Relaxed structures: Sr3Fe3Si2NbO14

In Sr3Fe3Si2NbO14, one Si atom in 6 was replaced by Ga, Ge or In. All runs used one cell of 69 atoms, in which the atoms and the lattice relaxed.

Sr3Fe3Si2NbO14 (P321), spin-polarized, not the ground state, relaxed in r2SCAN+rVV10:
{"group": "P321", "cell": {"a": 8.27, "c": 5.131}, "sites": [["Fe", "3f", 0, 0.7534, 0.5], ["Nb", "1a", 0, 0, 0], ["O", "2d", "1/3", "2/3", 0.7731], ["O", "6g", 0.0847, 0.2203, 0.7694], ["O", "6g", 0.1674, 0.6943, 0.3283], ["Si", "2d", "1/3", "2/3", 0.4613], ["Sr", "3e", 0, 0.4323, 0]]}

Ga substituting for Si in Sr3Fe3Si2NbO14 (P321), 1 in 6, spin-polarized, not the ground state, relaxed in r2SCAN:
{"group": "R3", "cell": {"a": 14.4, "c": 15.449}, "sites": [["Fe", "9b", 0.079, 0.5826, 0.1639], ["Fe", "9b", 0.0807, 0.5824, 0.501], ["Fe", "9b", 0.0829, 0.583, 0.8332], ["Ga", "3a", 0, 0, 0.4936], ["Nb", "9b", 0.0018, 0.671, 0.6651], ["O", "3a", 0, 0, 0.2573], ["O", "3a", 0, 0, 0.6086], ["O", "3a", 0, 0, 0.9291], ["O", "9b", 0.0009, 0.3303, 0.0767], ["O", "9b", 0.0417, 0.4515, 0.5586], ["O", "9b", 0.0439, 0.4519, 0.2223], ["O", "9b", 0.0447, 0.4535, 0.8919], ["O", "9b", 0.0467, 0.9162, 0.4372], ["O", "9b", 0.0468, 0.9272, 0.1101], ["O", "9b", 0.0522, 0.9316, 0.783], ["O", "9b", 0.1121, 0.7668, 0.0756], ["O", "9b", 0.1139, 0.6825, 0.9208], ["O", "9b", 0.1185, 0.6859, 0.5871], ["O", "9b", 0.1191, 0.774, 0.7404], ["O", "9b", 0.1205, 0.7686, 0.4076], ["O", "9b", 0.1205, 0.6785, 0.256], ["Si", "3a", 0, 0, 0.1538], ["Si", "3a", 0, 0, 0.8255], ["Si", "9b", 0.0004, 0.3321, 0.1801], ["Sr", "9b", 0.1852, 0.0414, 0.666], ["Sr", "9b", 0.1881, 0.4766, 0.6659], ["Sr", "9b", 0.1897, 0.0486, 0.3348]]}

Ga substituting for Si in Sr3Fe3Si2NbO14 (P321), 1 in 6, spin-polarized, not the ground state, relaxed in PBEsol:
{"group": "R3", "cell": {"a": 14.346, "c": 15.371}, "sites": [["Fe", "9b", 0.0787, 0.583, 0.8303], ["Fe", "9b", 0.0804, 0.5823, 0.1676], ["Fe", "9b", 0.0825, 0.583, 0.4997], ["Ga", "3a", 0, 0, 0.1604], ["Nb", "9b", 0.0014, 0.6713, 0.3318], ["O", "3a", 0, 0, 0.2763], ["O", "3a", 0, 0, 0.597], ["O", "3a", 0, 0, 0.925], ["O", "9b", 0.0009, 0.3299, 0.7423], ["O", "9b", 0.0408, 0.4519, 0.2266], ["O", "9b", 0.043, 0.4523, 0.8898], ["O", "9b", 0.044, 0.4539, 0.5599], ["O", "9b", 0.0475, 0.9163, 0.103], ["O", "9b", 0.0485, 0.9279, 0.7759], ["O", "9b", 0.0545, 0.9329, 0.4491], ["O", "9b", 0.1126, 0.7662, 0.7427], ["O", "9b", 0.1143, 0.6819, 0.5878], ["O", "9b", 0.1186, 0.6856, 0.2537], ["O", "9b", 0.1198, 0.774, 0.4072], ["O", "9b", 0.1213, 0.6779, 0.9229], ["O", "9b", 0.1218, 0.7693, 0.0739], ["Si", "3a", 0, 0, 0.4924], ["Si", "3a", 0, 0, 0.8205], ["Si", "9b", 0.0004, 0.332, 0.8467], ["Sr", "9b", 0.1855, 0.0412, 0.3319], ["Sr", "9b", 0.1881, 0.4761, 0.3321], ["Sr", "9b", 0.1899, 0.0489, 0.0012]]}

Ga substituting for Si in Sr3Fe3Si2NbO14 (P321), 1 in 6, spin-polarized, not the ground state, relaxed in r2SCAN+rVV10:
{"group": "R3", "cell": {"a": 14.322, "c": 15.413}, "sites": [["Fe", "9b", 0.0784, 0.5833, 0.8307], ["Fe", "9b", 0.0797, 0.5827, 0.1682], ["Fe", "9b", 0.0824, 0.5836, 0.4999], ["Ga", "3a", 0, 0, 0.1606], ["Nb", "9b", 0.0017, 0.6716, 0.3317], ["O", "3a", 0, 0, 0.2757], ["O", "3a", 0, 0, 0.5964], ["O", "3a", 0, 0, 0.9239], ["O", "9b", 0.0011, 0.3301, 0.7435], ["O", "9b", 0.0414, 0.4517, 0.226], ["O", "9b", 0.044, 0.4523, 0.8893], ["O", "9b", 0.0448, 0.4542, 0.5593], ["O", "9b", 0.0454, 0.9256, 0.776], ["O", "9b", 0.0459, 0.9152, 0.1035], ["O", "9b", 0.0515, 0.9304, 0.4498], ["O", "9b", 0.1123, 0.7659, 0.7424], ["O", "9b", 0.1146, 0.685, 0.5865], ["O", "9b", 0.1194, 0.6889, 0.2526], ["O", "9b", 0.1199, 0.7743, 0.4067], ["O", "9b", 0.1217, 0.7692, 0.0738], ["O", "9b", 0.1224, 0.6804, 0.9224], ["Si", "3a", 0, 0, 0.4925], ["Si", "3a", 0, 0, 0.8201], ["Si", "9b", 0.0006, 0.3321, 0.8471], ["Sr", "9b", 0.1846, 0.0397, 0.3332], ["Sr", "9b", 0.1879, 0.4772, 0.3327], ["Sr", "9b", 0.1894, 0.0479, 0.0018]]}

Ge substituting for Si in Sr3Fe3Si2NbO14 (P321), 1 in 6, spin-polarized, not the ground state, relaxed in r2SCAN:
{"group": "R3", "cell": {"a": 14.424, "c": 15.449}, "sites": [["Fe", "9b", 0.0785, 0.5814, 0.1669], ["Fe", "9b", 0.0821, 0.5839, 0.4999], ["Fe", "9b", 0.0826, 0.5835, 0.833], ["Ge", "3a", 0, 0, 0.4888], ["Nb", "9b", 0.0009, 0.6653, 0.3328], ["O", "3a", 0, 0, 0.2576], ["O", "3a", 0, 0, 0.5999], ["O", "3a", 0, 0, 0.926], ["O", "9b", 0.0003, 0.3333, 0.0763], ["O", "9b", 0.0438, 0.4525, 0.5574], ["O", "9b", 0.0443, 0.4514, 0.2242], ["O", "9b", 0.0456, 0.4529, 0.8905], ["O", "9b", 0.0472, 0.9277, 0.1103], ["O", "9b", 0.0504, 0.9303, 0.7791], ["O", "9b", 0.0509, 0.9239, 0.4392], ["O", "9b", 0.1152, 0.6815, 0.9224], ["O", "9b", 0.1155, 0.7686, 0.0755], ["O", "9b", 0.1181, 0.7654, 0.4105], ["O", "9b", 0.1184, 0.6839, 0.5889], ["O", "9b", 0.1189, 0.6812, 0.2563], ["O", "9b", 0.1194, 0.7713, 0.742], ["Si", "3a", 0, 0, 0.1541], ["Si", "3a", 0, 0, 0.8224], ["Si", "9b", 0.0007, 0.3339, 0.8465], ["Sr", "9b", 0.1879, 0.4758, 0.3342], ["Sr", "9b", 0.1892, 0.4772, 0.6661], ["Sr", "9b", 0.1902, 0.4747, 0.9983]]}

Ge substituting for Si in Sr3Fe3Si2NbO14 (P321), 1 in 6, spin-polarized, not the ground state, relaxed in PBEsol:
{"group": "R3", "cell": {"a": 14.373, "c": 15.376}, "sites": [["Fe", "9b", 0.0784, 0.5818, 0.1668], ["Fe", "9b", 0.0819, 0.584, 0.4999], ["Fe", "9b", 0.0824, 0.5837, 0.8329], ["Ge", "3a", 0, 0, 0.4889], ["Nb", "9b", 0.0009, 0.6652, 0.3328], ["O", "3a", 0, 0, 0.2586], ["O", "3a", 0, 0, 0.601], ["O", "3a", 0, 0, 0.9271], ["O", "9b", 0, 0.3337, 0.742], ["O", "9b", 0.044, 0.453, 0.5585], ["O", "9b", 0.0448, 0.4522, 0.2252], ["O", "9b", 0.0458, 0.4536, 0.8915], ["O", "9b", 0.0481, 0.9278, 0.1093], ["O", "9b", 0.0516, 0.9307, 0.7783], ["O", "9b", 0.0516, 0.9238, 0.4381], ["O", "9b", 0.1157, 0.6816, 0.9225], ["O", "9b", 0.1161, 0.7687, 0.0755], ["O", "9b", 0.1187, 0.7657, 0.4104], ["O", "9b", 0.119, 0.6838, 0.5892], ["O", "9b", 0.1195, 0.6813, 0.2565], ["O", "9b", 0.1201, 0.7715, 0.742], ["Si", "3a", 0, 0, 0.1541], ["Si", "3a", 0, 0, 0.8225], ["Si", "9b", 0.0007, 0.3339, 0.8465], ["Sr", "9b", 0.1879, 0.4754, 0.3341], ["Sr", "9b", 0.1893, 0.477, 0.6659], ["Sr", "9b", 0.1903, 0.4745, 0.9982]]}

Ge substituting for Si in Sr3Fe3Si2NbO14 (P321), 1 in 6, spin-polarized, not the ground state, relaxed in r2SCAN+rVV10:
{"group": "R3", "cell": {"a": 14.345, "c": 15.418}, "sites": [["Fe", "9b", 0.0779, 0.582, 0.1668], ["Fe", "9b", 0.0815, 0.5846, 0.4997], ["Fe", "9b", 0.082, 0.584, 0.833], ["Ge", "3a", 0, 0, 0.4885], ["Nb", "9b", 0.0008, 0.6649, 0.3329], ["O", "3a", 0, 0, 0.2578], ["O", "3a", 0, 0, 0.5998], ["O", "3a", 0, 0, 0.9261], ["O", "9b", 0.0008, 0.3336, 0.0761], ["O", "9b", 0.0428, 0.4527, 0.5575], ["O", "9b", 0.0435, 0.4517, 0.2246], ["O", "9b", 0.0445, 0.4531, 0.891], ["O", "9b", 0.0473, 0.9273, 0.1101], ["O", "9b", 0.0507, 0.9302, 0.7788], ["O", "9b", 0.0507, 0.9233, 0.4387], ["O", "9b", 0.1157, 0.6827, 0.9222], ["O", "9b", 0.1164, 0.7674, 0.076], ["O", "9b", 0.119, 0.7637, 0.4113], ["O", "9b", 0.1194, 0.6849, 0.5891], ["O", "9b", 0.1197, 0.6822, 0.2564], ["O", "9b", 0.121, 0.7707, 0.7422], ["Si", "3a", 0, 0, 0.154], ["Si", "3a", 0, 0, 0.8223], ["Si", "9b", 0.0007, 0.3339, 0.8465], ["Sr", "9b", 0.1873, 0.4762, 0.3339], ["Sr", "9b", 0.1884, 0.4779, 0.6657], ["Sr", "9b", 0.1898, 0.4752, 0.9981]]}

In substituting for Si in Sr3Fe3Si2NbO14 (P321), 1 in 6, spin-polarized, not the ground state, relaxed in r2SCAN:
{"group": "R3", "cell": {"a": 14.359, "c": 15.518}, "sites": [["Fe", "9b", 0.0722, 0.5781, 0.8295], ["Fe", "9b", 0.0764, 0.8245, 0.4936], ["Fe", "9b", 0.0808, 0.5808, 0.5009], ["In", "3a", 0, 0, 0.1593], ["Nb", "9b", 0.0129, 0.6756, 0.3311], ["O", "3a", 0, 0, 0.2867], ["O", "3a", 0, 0, 0.5981], ["O", "3a", 0, 0, 0.9261], ["O", "9b", 0.0063, 0.3354, 0.7417], ["O", "9b", 0.0319, 0.4467, 0.8894], ["O", "9b", 0.0319, 0.4537, 0.2188], ["O", "9b", 0.0379, 0.4505, 0.5595], ["O", "9b", 0.054, 0.9327, 0.7811], ["O", "9b", 0.0551, 0.1222, 0.4548], ["O", "9b", 0.059, 0.9143, 0.0951], ["O", "9b", 0.1064, 0.6785, 0.588], ["O", "9b", 0.11, 0.7644, 0.743], ["O", "9b", 0.1142, 0.7361, 0.0908], ["O", "9b", 0.1161, 0.6736, 0.9237], ["O", "9b", 0.1251, 0.6759, 0.2614], ["O", "9b", 0.1333, 0.7833, 0.4022], ["Si", "3a", 0, 0, 0.4948], ["Si", "3a", 0, 0, 0.8229], ["Si", "9b", 0.0033, 0.3349, 0.5113], ["Sr", "9b", 0.1815, 0.4829, 0.3264], ["Sr", "9b", 0.1858, 0.4759, 0.9994], ["Sr", "9b", 0.193, 0.0536, 0.9958]]}

In substituting for Si in Sr3Fe3Si2NbO14 (P321), 1 in 6, spin-polarized, not the ground state, relaxed in PBEsol:
{"group": "R3", "cell": {"a": 14.301, "c": 15.441}, "sites": [["Fe", "9b", 0.0723, 0.5787, 0.1629], ["Fe", "9b", 0.0764, 0.8241, 0.8273], ["Fe", "9b", 0.0804, 0.581, 0.8339], ["In", "3a", 0, 0, 0.4936], ["Nb", "9b", 0.0122, 0.6757, 0.6644], ["O", "3a", 0, 0, 0.2603], ["O", "3a", 0, 0, 0.6216], ["O", "3a", 0, 0, 0.9327], ["O", "9b", 0.0063, 0.3352, 0.0741], ["O", "9b", 0.0314, 0.4542, 0.5534], ["O", "9b", 0.0319, 0.4473, 0.2237], ["O", "9b", 0.0379, 0.4512, 0.8939], ["O", "9b", 0.0546, 0.1231, 0.7878], ["O", "9b", 0.0553, 0.9331, 0.1135], ["O", "9b", 0.0593, 0.9143, 0.428], ["O", "9b", 0.1071, 0.6784, 0.9214], ["O", "9b", 0.1107, 0.7646, 0.0759], ["O", "9b", 0.1151, 0.7371, 0.4235], ["O", "9b", 0.1175, 0.6745, 0.2568], ["O", "9b", 0.1255, 0.6765, 0.5942], ["O", "9b", 0.1335, 0.7841, 0.7353], ["Si", "3a", 0, 0, 0.1562], ["Si", "3a", 0, 0, 0.8284], ["Si", "9b", 0.0034, 0.3352, 0.8445], ["Sr", "9b", 0.1815, 0.482, 0.6595], ["Sr", "9b", 0.1853, 0.4753, 0.3326], ["Sr", "9b", 0.193, 0.0535, 0.329]]}

In substituting for Si in Sr3Fe3Si2NbO14 (P321), 1 in 6, spin-polarized, not the ground state, relaxed in r2SCAN+rVV10:
{"group": "R3", "cell": {"a": 14.28, "c": 15.47}, "sites": [["Fe", "9b", 0.0725, 0.5792, 0.162], ["Fe", "9b", 0.0767, 0.8237, 0.8276], ["Fe", "9b", 0.0798, 0.5812, 0.8341], ["In", "3a", 0, 0, 0.4927], ["Nb", "9b", 0.0141, 0.677, 0.6643], ["O", "3a", 0, 0, 0.2594], ["O", "3a", 0, 0, 0.6206], ["O", "3a", 0, 0, 0.9331], ["O", "9b", 0.008, 0.3359, 0.0749], ["O", "9b", 0.03, 0.4527, 0.5525], ["O", "9b", 0.0319, 0.4476, 0.2227], ["O", "9b", 0.0365, 0.4511, 0.8939], ["O", "9b", 0.0533, 0.1229, 0.7899], ["O", "9b", 0.0538, 0.9319, 0.1142], ["O", "9b", 0.058, 0.9136, 0.4269], ["O", "9b", 0.106, 0.6817, 0.9191], ["O", "9b", 0.1098, 0.7621, 0.0766], ["O", "9b", 0.1149, 0.7345, 0.4248], ["O", "9b", 0.1173, 0.6747, 0.257], ["O", "9b", 0.1271, 0.6761, 0.5956], ["O", "9b", 0.1352, 0.7852, 0.7348], ["Si", "3a", 0, 0, 0.1559], ["Si", "3a", 0, 0, 0.8295], ["Si", "9b", 0.0028, 0.3356, 0.8447], ["Sr", "9b", 0.1804, 0.4841, 0.6591], ["Sr", "9b", 0.1844, 0.4759, 0.3331], ["Sr", "9b", 0.1926, 0.0536, 0.3286]]}
